Relaxed structures: Cu3AsS4

In Cu3AsS4, one As atom in 4 was replaced by Mg, Cr or Pd. All runs used one cell of 32 atoms, in which the atoms and the lattice relaxed.

Cu3AsS4 (I-42m), relaxed in vdW-DF3-opt1 (Quantum ESPRESSO):
{"group": "I-42m", "cell": {"a": 5.256, "c": 10.466}, "sites": [["As", "2b", 0, 0, 0.5], ["Cu", "2a", 0, 0, 0], ["Cu", "4d", 0, 0.5, 0.25], ["S", "8i", 0.2461, 0.2461, 0.8717]]}

Mg substituting for As in Cu3AsS4 (I-42m), 1 in 4, relaxed in PBEsol (VASP):
{"group": "I-4m2", "cell": {"a": 7.384, "c": 21.03}, "sites": [["As", "2a", 0, 0, 0], ["As", "2c", 0, 0.5, 0.25], ["As", "2d", 0, 0.5, 0.75], ["Cu", "4e", 0, 0, 0.2556], ["Cu", "4f", 0, 0.5, 0.0015], ["Cu", "16j", 0.2439, 0.2501, 0.1254], ["Mg", "2b", 0, 0, 0.5], ["S", "8i", 0, 0.24, 0.1897], ["S", "8i", 0, 0.2523, 0.6829], ["S", "8i", 0, 0.2533, 0.9363], ["S", "8i", 0, 0.2619, 0.4326]]}

Cr substituting for As in Cu3AsS4 (I-42m), 1 in 4, spin-polarized, relaxed in PBEsol (VASP):
{"group": "I-4m2", "cell": {"a": 7.367, "c": 20.735}, "sites": [["As", "2a", 0, 0, 0], ["As", "2c", 0, 0.5, 0.25], ["As", "2d", 0, 0.5, 0.75], ["Cr", "2b", 0, 0, 0.5], ["Cu", "4e", 0, 0, 0.25], ["Cu", "4f", 0, 0.5, 0.0016], ["Cu", "16j", 0.2472, 0.2508, 0.3763], ["S", "8i", 0, 0.2399, 0.44], ["S", "8i", 0, 0.2483, 0.6859], ["S", "8i", 0, 0.2503, 0.1858], ["S", "8i", 0, 0.2517, 0.9367]]}

Pd substituting for As in Cu3AsS4 (I-42m), 1 in 4, relaxed in PBEsol (VASP):
{"group": "I-4m2", "cell": {"a": 7.403, "c": 20.71}, "sites": [["As", "2a", 0, 0, 0], ["As", "2c", 0, 0.5, 0.25], ["As", "2d", 0, 0.5, 0.75], ["Cu", "4e", 0, 0, 0.2527], ["Cu", "4f", 0, 0.5, 0.0029], ["Cu", "16j", 0.2458, 0.2537, 0.1242], ["Pd", "2b", 0, 0, 0.5], ["S", "8i", 0, 0.245, 0.1873], ["S", "8i", 0, 0.2498, 0.6841], ["S", "8i", 0, 0.2525, 0.9366], ["S", "8i", 0, 0.254, 0.4368]]}

Pd substituting for As in Cu3AsS4 (I-42m), 1 in 4, relaxed in vdW-DF3-opt1 (Quantum ESPRESSO):
{"group": "I-4m2", "cell": {"a": 7.428, "c": 20.825}, "sites": [["As", "2a", 0, 0, 0], ["As", "2c", 0, 0.5, 0.25], ["As", "2d", 0, 0.5, 0.75], ["Cu", "4e", 0, 0, 0.2523], ["Cu", "4f", 0, 0.5, 0.0029], ["Cu", "16j", 0.2463, 0.2534, 0.1242], ["Pd", "2b", 0, 0, 0.5], ["S", "8i", 0, 0.2426, 0.1864], ["S", "8i", 0, 0.2469, 0.6839], ["S", "8i", 0, 0.2548, 0.4366], ["S", "8i", 0, 0.2551, 0.9362]]}
